Relaxed crystal structures

TaWB (Ima2), relaxed in r2SCAN:
{"group": "Ima2", "cell": {"a": 4.853, "b": 5.645, "c": 5.641}, "sites": [["Ta", "4b", 0.25, 0.1695, 0.667], ["W", "4b", 0.25, 0.8254, 0.325], ["B", "4a", 0, 0, -0.0012]]}

TaWB (Cm), relaxed in r2SCAN:
{"group": "Cm", "cell": {"a": 7.969, "b": 4.86, "c": 5.637, "beta": 134.96}, "sites": [["Ta", "2a", 0, 0, 0], ["Ta", "2a", 0.1622, 0, 0.6462], ["W", "2a", 0.4861, 0, 0.3292], ["W", "2a", 0.6385, 0, 0.9605], ["B", "4b", 0.3191, 0.2937, 0.4785]]}
